Relaxed structures: P63/m Ba4Ta2O9(0001) on R-3m Bi2Te3(0001)

4 cells of Ba4Ta2O9(0001) on 7 of Bi2Te3(0001), with [11-20] along [41-50]; the film is strained by −4.2% and −4.2% in the plane and +4.4% along its normal. The learned potential PET-MAD placed the film on the substrate, for up to three pairs of terminations. DFT then relaxed up to 6 Å on each side of the interface, with the rest of the substrate held and the rest of the film rigid, and the same atoms of each slab alone.

The interface (48 Ba, 42 Bi, 108 O, 24 Ta and 63 Te atoms), relaxed in r2SCAN+rVV10:
285
Lattice="-2.1966 11.4138 0 -8.7864 -7.6092 0 0 0 71.68" pbc="T T F"
Te -8.779 -7.604 7.623
Te -6.583 -3.8 7.623
Te -8.779 0.005 7.623
Te -4.386 0.005 7.623
Te -6.583 3.81 7.623
Te -2.189 3.81 7.623
Te -4.386 7.614 7.623
Bi -8.78 -2.531 9.33
Bi -4.386 -2.531 9.33
Bi -6.583 1.273 9.33
Bi -2.19 1.273 9.33
Bi -8.78 5.078 9.33
Bi -4.386 5.078 9.33
Bi -2.19 8.882 9.33
Te -8.783 -5.069 11.394
Te -6.586 -1.264 11.394
Te -2.193 -1.264 11.394
Te -8.783 2.54 11.394
Te -4.39 2.54 11.394
Te -6.586 6.345 11.394
Te -2.193 6.345 11.394
Bi -6.59 -3.805 13.43
Bi -8.786 0 13.43
Bi -4.393 0 13.43
Bi 0 0 13.43
Bi -6.59 3.805 13.43
Bi -2.197 3.805 13.43
Bi -4.393 7.609 13.43
Te -8.786 -2.536 15.149
Te -4.393 -2.536 15.149
Te -6.59 1.268 15.149
Te -2.197 1.268 15.149
Te -8.786 5.073 15.149
Te -4.393 5.073 15.149
Te -2.197 8.877 15.149
Te -8.786 -5.073 18.162
Te -6.59 -1.268 18.162
Te -2.197 -1.268 18.162
Te -8.786 2.536 18.162
Te -4.393 2.536 18.162
Te -6.59 6.341 18.162
Te -2.197 6.341 18.162
Bi -6.59 -3.805 19.881
Bi -8.786 0 19.881
Bi -4.393 0 19.881
Bi 0 0 19.881
Bi -6.59 3.805 19.881
Bi -2.197 3.805 19.881
Bi -4.393 7.609 19.881
Te -8.786 -2.536 21.919
Te -4.393 -2.536 21.919
Te -6.59 1.268 21.919
Te -2.197 1.268 21.919
Te -8.786 5.073 21.919
Te -4.393 5.073 21.919
Te -2.197 8.877 21.919
Bi -8.786 -5.073 23.957
Bi -6.59 -1.268 23.957
Bi -2.197 -1.268 23.957
Bi -8.786 2.536 23.957
Bi -4.393 2.536 23.957
Bi -6.59 6.341 23.957
Bi -2.197 6.341 23.957
Te -6.59 -3.805 25.676
Te -8.786 0 25.676
Te -4.393 0 25.676
Te 0 0 25.676
Te -6.59 3.805 25.676
Te -2.197 3.805 25.676
Te -4.393 7.609 25.676
Te -8.786 -2.536 28.689
Te -4.393 -2.536 28.689
Te -6.59 1.268 28.689
Te -2.197 1.268 28.689
Te -8.786 5.073 28.689
Te -4.393 5.073 28.689
Te -2.197 8.877 28.689
Bi -8.786 -5.073 30.408
Bi -6.59 -1.268 30.408
Bi -2.197 -1.268 30.408
Bi -8.786 2.536 30.408
Bi -4.393 2.536 30.408
Bi -6.59 6.341 30.408
Bi -2.197 6.341 30.408
Te -2.199 3.849 32.445
Te -6.616 -3.82 32.453
Te -8.779 0.003 32.484
Te -4.415 -0.006 32.46
Te -10.973 3.81 32.461
Te -6.55 3.78 32.464
Te -4.406 7.61 32.464
Bi -2.218 1.344 34.395
Bi -2.2 8.931 34.444
Bi -4.466 -2.593 34.494
Bi -8.743 -2.514 34.507
Bi -6.595 1.202 34.539
Bi -8.684 5.031 34.47
Bi -4.423 5.095 34.549
Te -8.712 -5.143 36.097
Te -2.302 -1.192 36.057
Te -8.789 2.534 36.225
Te -4.395 2.537 36.22
Te -2.189 6.373 36.213
Te -6.598 -1.292 36.29
Te -6.595 6.336 36.29
Ba -1.76 3.604 38.91
Ba -2.722 9.202 38.913
O -1.887 1.684 40.356
O -2.925 7.35 40.38
O -5.499 6.071 40.543
O -6.225 -4.711 40.578
O -8.882 -3.513 40.552
O -6.518 -1.858 40.63
O -1.934 -1.186 40.565
O -4.402 0.285 40.583
O -7.32 1.001 40.581
O -9.963 2.223 40.579
O -7.581 3.855 40.639
O -3.086 4.504 40.63
Ba -4.042 -2.817 40.789
Ba -5.121 2.831 40.803
Ba -8.114 -6.52 40.918
Ba -9.186 -0.818 40.952
Ta -7.18 -3.385 41.427
Ta -2.758 0.331 41.389
Ta -8.257 2.34 41.439
Ta -3.889 6.056 41.411
O -7.805 -4.79 42.931
O -5.66 -3.228 42.919
O -3.379 -1.003 42.921
Ba -6.041 -0.233 42.857
O -1.233 0.541 42.895
O -8.898 0.919 42.936
O -3.609 1.628 42.858
O -6.747 2.471 42.928
O -4.511 4.721 42.927
Ba -7.15 5.486 42.85
O -2.337 6.244 42.914
O -4.707 7.348 42.858
O -8.088 -2.164 42.956
O -9.174 3.553 42.959
Ba -1.677 3.566 42.964
Ba -2.766 9.275 42.968
Ta -7.156 -3.399 44.418
Ta -2.764 0.402 44.397
Ta -8.254 2.308 44.421
Ta -3.86 6.108 44.403
Ba -8.255 -6.57 44.909
Ba -3.862 -2.765 44.909
Ba -9.353 -0.863 44.909
Ba -4.96 2.942 44.909
O -6.273 -4.798 45.287
O -8.809 -3.465 45.288
O -6.39 -1.937 45.294
O -1.88 -0.993 45.287
O -4.416 0.339 45.288
O -7.371 0.909 45.287
O -1.997 1.868 45.294
O -9.908 2.242 45.288
O -7.488 3.77 45.294
O -2.978 4.713 45.287
O -5.514 6.046 45.288
O -3.095 7.575 45.294
Ba -6.056 -0.227 47.202
Ba -1.663 3.577 47.202
Ba -7.154 5.48 47.202
Ba -2.761 9.284 47.202
O -9.136 -5.174 49.107
O -4.743 -1.369 49.107
O -7.699 -0.801 49.109
O -10.234 0.533 49.107
O -5.731 1.476 49.117
O -3.306 3.004 49.109
O -5.841 4.338 49.107
O -8.798 4.906 49.109
O -1.338 5.281 49.117
O -6.829 7.183 49.117
O -4.405 8.711 49.109
O -2.436 10.988 49.117
Ba -7.157 -3.399 49.489
Ba -2.764 0.405 49.489
Ba -8.256 2.307 49.489
Ba -3.862 6.112 49.489
Ta -8.253 -6.57 49.995
Ta -3.86 -2.765 49.995
Ta -9.351 -0.863 49.995
Ta -4.958 2.942 49.995
O -7.605 -5.185 51.485
O -5.382 -2.895 51.486
O -8.473 -2.114 51.486
O -3.212 -1.381 51.485
Ba -6.058 -0.228 51.485
O -8.703 0.522 51.485
O -0.989 0.909 51.486
O -4.08 1.691 51.486
O -6.48 2.811 51.486
O -9.571 3.593 51.486
Ba -1.665 3.577 51.485
O -4.31 4.326 51.485
Ba -7.157 5.479 51.485
O -2.087 6.616 51.486
O -5.178 7.398 51.486
Ba -2.763 9.284 51.485
Ta -8.255 -6.568 52.978
Ta -3.862 -2.764 52.978
Ta -9.354 -0.861 52.978
Ta -4.96 2.943 52.978
Ba -7.157 -3.399 53.48
Ba -2.764 0.405 53.48
Ba -8.255 2.308 53.48
Ba -3.862 6.112 53.48
O -9.139 -5.172 53.863
O -4.745 -1.367 53.863
O -7.701 -0.794 53.861
O -10.237 0.535 53.863
O -5.727 1.478 53.862
O -3.308 3.011 53.861
O -5.844 4.34 53.863
O -8.799 4.913 53.861
O -1.334 5.283 53.862
O -6.825 7.185 53.862
O -4.406 8.718 53.861
O -2.432 10.99 53.862
Ba -6.06 -0.229 55.771
Ba -1.667 3.575 55.771
Ba -7.158 5.478 55.771
Ba -2.765 9.282 55.771
O -6.269 -4.797 57.686
O -8.809 -3.467 57.682
O -6.39 -1.934 57.682
O -1.876 -0.992 57.686
O -4.416 0.338 57.682
O -7.367 0.91 57.686
O -1.997 1.871 57.682
O -9.908 2.24 57.682
O -7.489 3.773 57.682
O -2.974 4.715 57.686
O -5.515 6.045 57.682
O -3.095 7.578 57.682
Ba -8.254 -6.569 58.062
Ba -3.861 -2.765 58.062
Ba -9.352 -0.862 58.062
Ba -4.959 2.942 58.062
Ta -7.157 -3.399 58.566
Ta -2.764 0.406 58.566
Ta -8.256 2.308 58.566
Ta -3.863 6.113 58.566
O -7.788 -4.803 60.04
O -3.423 -0.992 60.029
Ba -6.067 -0.234 59.984
O -8.887 0.903 60.04
O -3.697 1.645 60.011
O -4.521 4.715 60.029
Ba -7.166 5.473 59.984
O -4.795 7.352 60.011
O -5.626 -3.27 60.075
O -7.992 -2.171 60.117
O -1.263 0.567 60.05
O -6.724 2.437 60.075
O -9.09 3.536 60.117
Ba -1.653 3.576 60.124
O -2.361 6.274 60.05
Ba -2.751 9.283 60.124
Ta -2.79 0.422 61.524
Ta -3.888 6.129 61.524
Ta -7.154 -3.484 61.563
Ta -8.252 2.223 61.563
Ba -3.706 -2.721 62.022
Ba -4.804 2.985 62.022
Ba -8.435 -6.681 62.169
Ba -9.533 -0.974 62.169
O -2.13 1.936 62.333
O -3.229 7.642 62.333
O -6.362 -5.044 62.369
O -8.788 -3.493 62.383
O -1.839 -0.91 62.369
O -4.494 0.276 62.407
O -7.46 0.662 62.369
O -9.887 2.214 62.383
O -2.937 4.797 62.369
O -5.593 5.983 62.407
O -6.245 -2.206 62.696
O -7.343 3.501 62.696
Ba -6.089 -0.241 64.048
Ba -7.187 5.465 64.048

The strained slab of P63/m Ba4Ta2O9(0001) alone (48 Ba, 108 O and 24 Ta atoms), relaxed in r2SCAN+rVV10:
180
Lattice="-2.1966 11.4138 0 -8.7864 -7.6092 0 0 0 38.4" pbc="T T F"
Ba -1.707 3.537 6.652
Ba -2.806 9.247 6.652
O -1.83 1.565 7.966
O -2.932 7.274 7.967
O -6.227 -4.719 8.313
O -8.885 -3.54 8.267
O -1.975 -1.255 8.315
O -4.393 0.309 8.287
O -7.329 0.987 8.311
O -9.987 2.168 8.27
O -3.068 4.453 8.318
O -5.49 6.008 8.287
O -6.523 -1.872 8.352
O -7.624 3.834 8.352
Ba -4.048 -2.878 8.559
Ba -5.148 2.835 8.558
Ba -8.091 -6.53 8.691
Ba -9.191 -0.825 8.691
Ta -2.763 0.316 9.111
Ta -3.86 6.022 9.112
Ta -7.181 -3.39 9.16
Ta -8.281 2.316 9.16
O -5.657 -3.243 10.643
O -3.39 -1.007 10.638
Ba -6.048 -0.242 10.575
O -1.236 0.535 10.601
O -3.594 1.624 10.554
O -6.757 2.463 10.641
O -4.488 4.699 10.639
Ba -7.146 5.464 10.577
O -2.334 6.242 10.602
O -4.693 7.33 10.554
O -7.811 -4.801 10.659
O -8.089 -2.173 10.676
O -8.91 0.906 10.659
O -9.188 3.533 10.677
Ba -1.668 3.565 10.719
Ba -2.767 9.273 10.718
Ta -7.156 -3.405 12.137
Ta -2.765 0.396 12.112
Ta -8.254 2.302 12.137
Ta -3.863 6.102 12.112
Ba -8.255 -6.576 12.624
Ba -3.862 -2.771 12.624
Ba -9.353 -0.869 12.624
Ba -4.96 2.936 12.624
O -6.273 -4.804 13.002
O -8.809 -3.471 13.003
O -6.389 -1.943 13.009
O -1.88 -1 13.002
O -4.416 0.333 13.003
O -7.371 0.903 13.002
O -1.996 1.862 13.009
O -9.907 2.236 13.003
O -7.488 3.764 13.009
O -2.978 4.707 13.002
O -5.514 6.04 13.003
O -3.095 7.569 13.009
Ba -6.056 -0.233 14.917
Ba -1.662 3.571 14.917
Ba -7.154 5.474 14.917
Ba -2.761 9.278 14.917
O -9.136 -5.18 16.823
O -4.742 -1.375 16.823
O -7.699 -0.807 16.825
O -10.234 0.527 16.823
O -5.731 1.47 16.832
O -3.306 2.998 16.825
O -5.841 4.332 16.823
O -8.798 4.9 16.825
O -1.337 5.275 16.832
O -6.829 7.177 16.832
O -4.404 8.705 16.825
O -2.436 10.982 16.832
Ba -7.157 -3.405 17.205
Ba -2.764 0.399 17.205
Ba -8.255 2.301 17.205
Ba -3.862 6.106 17.205
Ta -8.252 -6.576 17.71
Ta -3.859 -2.771 17.71
Ta -9.351 -0.869 17.71
Ta -4.958 2.936 17.71
O -7.605 -5.191 19.2
O -5.382 -2.901 19.201
O -8.473 -2.12 19.201
O -3.211 -1.387 19.2
Ba -6.058 -0.234 19.2
O -8.703 0.516 19.2
O -0.989 0.903 19.201
O -4.08 1.685 19.201
O -6.48 2.805 19.201
O -9.571 3.587 19.201
Ba -1.665 3.571 19.2
O -4.31 4.32 19.2
Ba -7.156 5.473 19.2
O -2.087 6.61 19.201
O -5.178 7.392 19.201
Ba -2.763 9.278 19.2
Ta -8.255 -6.574 20.693
Ta -3.862 -2.77 20.693
Ta -9.353 -0.867 20.693
Ta -4.96 2.937 20.693
Ba -7.157 -3.405 21.195
Ba -2.763 0.399 21.195
Ba -8.255 2.302 21.195
Ba -3.862 6.106 21.195
O -9.138 -5.178 21.578
O -4.745 -1.373 21.578
O -7.701 -0.8 21.576
O -10.237 0.529 21.578
O -5.727 1.472 21.577
O -3.308 3.005 21.576
O -5.843 4.334 21.578
O -8.799 4.907 21.576
O -1.334 5.277 21.577
O -6.825 7.179 21.577
O -4.406 8.712 21.576
O -2.432 10.984 21.577
Ba -6.06 -0.235 23.487
Ba -1.666 3.569 23.487
Ba -7.158 5.472 23.487
Ba -2.765 9.276 23.487
O -6.269 -4.803 25.402
O -8.809 -3.473 25.397
O -6.39 -1.94 25.397
O -1.876 -0.998 25.402
O -4.416 0.332 25.397
O -7.367 0.904 25.402
O -1.997 1.865 25.397
O -9.908 2.234 25.397
O -7.488 3.767 25.397
O -2.974 4.709 25.402
O -5.514 6.039 25.397
O -3.095 7.572 25.397
Ba -8.254 -6.575 25.777
Ba -3.861 -2.771 25.777
Ba -9.352 -0.868 25.777
Ba -4.959 2.936 25.777
Ta -7.157 -3.405 26.282
Ta -2.764 0.4 26.282
Ta -8.255 2.302 26.282
Ta -3.862 6.107 26.282
O -3.423 -0.998 27.744
Ba -6.067 -0.24 27.7
O -3.697 1.639 27.727
O -4.521 4.709 27.744
Ba -7.165 5.467 27.7
O -4.795 7.346 27.727
O -7.788 -4.809 27.755
O -5.626 -3.276 27.79
O -7.991 -2.177 27.832
O -1.263 0.561 27.766
O -8.886 0.897 27.755
O -6.724 2.431 27.79
O -9.089 3.53 27.832
Ba -1.652 3.57 27.84
O -2.361 6.268 27.766
Ba -2.751 9.277 27.84
Ta -2.79 0.416 29.24
Ta -3.888 6.123 29.24
Ta -7.154 -3.49 29.279
Ta -8.252 2.217 29.279
Ba -3.705 -2.727 29.737
Ba -4.804 2.979 29.737
Ba -8.434 -6.687 29.884
Ba -9.533 -0.98 29.884
O -2.13 1.93 30.048
O -3.228 7.636 30.048
O -6.361 -5.05 30.084
O -8.788 -3.499 30.098
O -1.839 -0.916 30.084
O -4.494 0.27 30.123
O -7.46 0.656 30.084
O -9.886 2.208 30.098
O -2.937 4.791 30.084
O -5.592 5.977 30.123
O -6.245 -2.212 30.412
O -7.343 3.495 30.412
Ba -6.088 -0.247 31.763
Ba -7.187 5.459 31.763
